Relaxed point defects in Zr2Fe3Ni (P1)

Each is one defect in a periodic cell, named by the atoms that it adds and removes. Nearby atoms may have rearranged, and its site needn't be the most stable one. Unless it was free, the lattice is the bulk crystal's, which may come from another functional.

One Zr vacancy (Fe48Ni16Zr31, net moment 89.2 μB), relaxed in r2SCAN:
95
Lattice="-0.0471 6.9924 9.9369 0.0119 -7.1373 9.9363 10.0062 -0.0723 9.9364" pbc="T T T"
Zr 0 0.019 0.059
Fe 1.243 -0.897 2.482
Zr 2.226 -1.54 4.973
Zr 4.962 -0.01 4.969
Fe 0.023 -2.701 6.246
Ni 2.533 0.884 6.221
Zr 4.953 1.716 7.427
Zr 2.398 3.412 7.417
Fe 1.251 -0.992 7.5
Ni 3.738 -0.924 7.458
Fe 2.462 0.814 8.682
Fe 7.481 0.81 8.7
Zr 2.491 -1.863 9.933
Zr 4.993 -0.073 9.933
Zr -0.018 -0.043 9.87
Fe 1.212 2.558 9.902
Fe 3.721 2.576 9.924
Zr 2.459 5.204 9.932
Fe 1.244 -4.499 9.964
Fe 2.51 -6.253 11.197
Fe -0.007 -2.742 11.209
Fe 5.014 -2.721 11.197
Fe 2.479 0.809 11.185
Fe 7.49 0.811 11.199
Fe -0.036 4.32 11.167
Fe 4.968 4.344 11.196
Zr 5.026 -5.356 12.426
Zr 2.485 -3.627 12.441
Fe 1.237 -0.957 12.438
Fe 3.745 -0.957 12.442
Fe 8.767 -0.968 12.419
Fe 6.264 -0.949 12.443
Zr 4.969 1.704 12.429
Zr 7.505 3.438 12.442
Zr 7.524 -3.574 12.509
Zr 2.468 3.477 12.483
Zr 9.992 1.525 12.728
Fe 2.534 -6.217 13.691
Fe -0.005 -2.701 13.694
Fe 5.039 -2.699 13.702
Fe 2.481 0.809 13.691
Fe 7.468 0.853 13.691
Fe -0.035 4.309 13.665
Fe 4.938 4.368 13.695
Ni 3.771 -4.454 14.912
Ni 6.268 -4.505 14.901
Ni 8.766 -4.505 14.9
Ni 1.308 -4.43 14.899
Zr 2.527 -1.829 14.941
Zr -0.025 -0.056 14.917
Zr 5.044 -0.088 14.901
Ni 1.211 2.549 14.897
Ni 3.701 2.588 14.9
Ni 6.201 2.61 14.919
Ni 8.672 2.651 14.903
Zr 7.855 -1.565 14.952
Ni 7.49 -6.307 16.156
Fe 0.007 -2.738 16.164
Fe 5.053 -2.721 16.151
Ni 2.437 0.765 16.159
Ni 7.381 0.818 16.169
Fe 4.959 4.345 16.165
Zr 9.951 1.319 16.906
Zr 7.47 -3.673 17.261
Zr 2.436 3.407 17.277
Zr 9.98 -5.44 17.402
Fe 1.223 -1.017 17.404
Ni 3.724 -0.996 17.407
Fe 6.226 -1.012 17.394
Zr 4.925 1.642 17.363
Zr 7.499 3.338 17.357
Fe 6.207 6.046 17.398
Ni 8.711 6.065 17.408
Ni 8.705 -1.051 17.467
Fe 4.986 -2.806 18.612
Fe 9.991 -2.824 18.639
Fe 2.448 0.745 18.637
Fe 7.463 0.739 18.631
Fe 9.964 4.237 18.597
Fe 4.959 4.258 18.618
Fe 8.73 2.491 19.833
Fe 6.246 -4.559 19.865
Fe 8.753 -4.575 19.887
Zr 7.488 -1.939 19.865
Zr 4.977 -0.141 19.873
Fe 3.706 2.506 19.857
Fe 6.222 2.507 19.874
Zr 7.467 5.131 19.875
Fe 7.476 0.739 21.123
Zr 9.974 1.612 22.339
Fe 3.711 -1.014 22.373
Fe 6.227 -1.029 22.378
Fe 8.736 -1.026 22.371
Fe 7.469 0.736 23.624
Zr 7.477 -1.902 24.874

One Fe vacancy (Fe47Ni16Zr32, net moment 85.8 μB), relaxed in r2SCAN:
95
Lattice="-0.0471 6.9924 9.9369 0.0119 -7.1373 9.9363 10.0062 -0.0723 9.9364" pbc="T T T"
Fe 1.254 -0.882 2.502
Fe 0.009 -2.642 3.756
Zr 2.525 -1.754 4.99
Zr -0.008 -0.007 4.976
Fe 0.026 -2.654 6.227
Ni 2.469 0.839 6.215
Zr 4.962 1.69 7.439
Zr 2.475 3.416 7.386
Fe 1.242 -0.935 7.457
Ni 3.75 -0.927 7.463
Fe 2.469 0.812 8.692
Fe 7.493 0.81 8.698
Fe 1.25 -4.483 9.933
Fe 3.756 -4.483 9.926
Zr 2.494 -1.846 9.927
Zr -0.018 -0.064 9.928
Zr 5 -0.072 9.94
Fe 1.216 2.586 9.918
Fe 3.723 2.574 9.916
Zr 2.457 5.207 9.91
Fe 2.509 -6.251 11.189
Fe -0.007 -2.717 11.188
Fe 5.006 -2.72 11.193
Fe 2.473 0.812 11.19
Fe 7.494 0.814 11.191
Fe -0.037 4.34 11.197
Fe 4.974 4.343 11.192
Zr 0 -5.366 12.422
Zr 5.011 -5.369 12.426
Zr 2.504 -3.595 12.442
Zr 7.515 -3.605 12.445
Fe 6.248 -0.953 12.445
Fe 8.754 -0.948 12.441
Zr 4.98 1.699 12.429
Zr 2.473 3.46 12.435
Fe 1.23 -0.968 12.459
Fe 3.736 -0.948 12.451
Fe 2.502 -6.247 13.688
Fe 5.003 -2.714 13.7
Fe 2.474 0.816 13.694
Fe 7.489 0.822 13.692
Fe 4.976 4.354 13.698
Fe -0.005 -2.732 13.758
Zr 5.013 -7.117 14.915
Ni 1.244 -4.51 14.888
Ni 3.742 -4.482 14.899
Ni 6.256 -4.502 14.898
Ni 8.762 -4.483 14.898
Zr 2.507 -1.834 14.935
Zr 7.507 -1.824 14.934
Zr 4.984 -0.053 14.917
Ni 1.218 2.567 14.893
Ni 3.72 2.581 14.903
Ni 6.235 2.573 14.908
Ni 8.737 2.562 14.897
Ni 7.501 -6.305 16.156
Fe 5.012 -2.731 16.167
Ni 2.434 0.765 16.159
Ni 7.46 0.77 16.156
Fe 4.998 4.334 16.165
Zr 7.465 -3.703 17.327
Zr 9.948 1.633 17.341
Zr 2.438 3.376 17.324
Zr 7.435 3.366 17.338
Zr 9.984 -5.408 17.373
Fe 1.194 -1.033 17.369
Ni 3.689 -1.003 17.402
Fe 6.221 -1.011 17.392
Ni 8.731 -0.994 17.405
Zr 4.933 1.63 17.371
Fe 6.228 6.047 17.395
Fe 4.976 -2.803 18.613
Fe 9.994 -2.8 18.614
Fe 7.464 0.741 18.63
Fe 2.46 0.762 18.635
Fe 4.962 4.265 18.617
Fe 9.965 4.253 18.573
Fe 8.726 2.513 19.844
Fe 6.246 -4.557 19.872
Fe 8.751 -4.56 19.864
Zr 7.486 -1.923 19.866
Zr -0.027 -0.149 19.871
Zr 4.976 -0.146 19.875
Fe 6.219 2.505 19.866
Zr 7.459 5.135 19.869
Fe 7.479 0.739 21.127
Zr 7.498 -3.665 22.386
Fe 3.721 -1.024 22.374
Fe 6.235 -1.025 22.39
Fe 8.742 -1.04 22.399
Zr 9.974 1.621 22.356
Fe 7.471 0.741 23.626
Zr 7.488 -1.901 24.882
Zr 9.97 -0.104 24.853
Ni 8.752 -1.072 27.339

One Ni vacancy (Fe48Ni15Zr32, net moment 87.1 μB), relaxed in r2SCAN:
95
Lattice="-0.0471 6.9924 9.9369 0.0119 -7.1373 9.9363 10.0062 -0.0723 9.9364" pbc="T T T"
Zr 0.001 -0.002 0.004
Fe 1.262 -0.869 2.519
Fe 0.014 -2.64 3.762
Fe 2.501 0.891 3.823
Zr 2.53 -1.742 5.015
Fe 0.036 -2.658 6.23
Fe 1.254 -0.916 7.437
Zr 4.968 1.71 7.438
Zr 2.443 3.426 7.369
Ni 3.733 -0.939 7.484
Fe 6.245 -0.935 7.454
Fe 2.467 0.83 8.648
Fe 7.476 0.816 8.694
Fe 1.25 -4.483 9.936
Zr 2.489 -1.845 9.923
Zr -0.018 -0.064 9.925
Zr 4.992 -0.066 9.935
Fe 1.224 2.576 9.928
Fe 3.721 2.574 9.917
Zr 2.461 5.204 9.923
Fe 2.509 -6.256 11.185
Fe -0.008 -2.72 11.188
Fe 5.004 -2.723 11.192
Fe 2.481 0.818 11.193
Fe 7.492 0.812 11.19
Fe -0.031 4.345 11.194
Fe 4.969 4.344 11.192
Zr 5.016 -5.378 12.431
Zr 2.506 -3.612 12.436
Zr 7.521 -3.603 12.442
Fe 1.239 -0.956 12.439
Fe 3.74 -0.955 12.439
Fe 6.248 -0.955 12.443
Fe 8.759 -0.952 12.447
Zr -0.026 1.698 12.424
Zr 4.979 1.697 12.428
Zr 2.474 3.472 12.451
Fe -0.004 -2.717 13.695
Fe 5.008 -2.721 13.697
Fe 2.48 0.815 13.687
Fe 7.492 0.813 13.691
Fe 4.978 4.35 13.696
Ni 1.243 -4.494 14.881
Ni 3.756 -4.479 14.89
Ni 6.26 -4.504 14.899
Ni 8.768 -4.484 14.897
Zr 2.505 -1.824 14.929
Zr 7.515 -1.829 14.932
Zr -0.019 -0.056 14.914
Zr 4.988 -0.061 14.914
Zr 9.986 -0.059 14.927
Ni 1.22 2.566 14.893
Ni 3.72 2.585 14.898
Ni 6.228 2.566 14.897
Ni 8.737 2.58 14.9
Ni 7.505 -6.3 16.153
Fe 0.014 -2.733 16.162
Fe 5.018 -2.736 16.164
Ni 2.448 0.762 16.154
Ni 7.451 0.765 16.156
Fe 4.987 4.338 16.164
Zr 7.474 -3.701 17.324
Zr 2.425 3.354 17.324
Zr 7.42 3.37 17.331
Zr 9.971 -5.438 17.373
Fe 1.225 -1.02 17.395
Ni 3.721 -1.005 17.403
Fe 6.235 -1.015 17.394
Ni 8.738 -1.002 17.396
Zr 4.926 1.626 17.373
Zr 9.908 1.657 17.379
Ni 8.701 6.065 17.403
Fe 4.98 -2.804 18.613
Fe 9.989 -2.809 18.614
Fe 2.447 0.739 18.632
Fe 7.462 0.742 18.633
Fe 4.949 4.26 18.617
Fe 9.962 4.265 18.613
Fe 6.24 -4.555 19.869
Fe 8.75 -4.563 19.862
Zr 7.484 -1.926 19.861
Zr 4.975 -0.148 19.874
Fe 3.707 2.504 19.863
Fe 6.211 2.508 19.873
Fe 8.72 2.511 19.86
Zr 7.456 5.142 19.865
Fe 7.475 0.74 21.124
Zr 10.004 -5.449 22.369
Zr 7.495 -3.677 22.376
Fe 3.721 -1.011 22.386
Fe 6.233 -1.03 22.381
Fe 8.741 -1.023 22.373
Fe 7.477 0.741 23.623
Zr 5.017 -0.148 24.841
Zr 7.518 -1.908 24.869
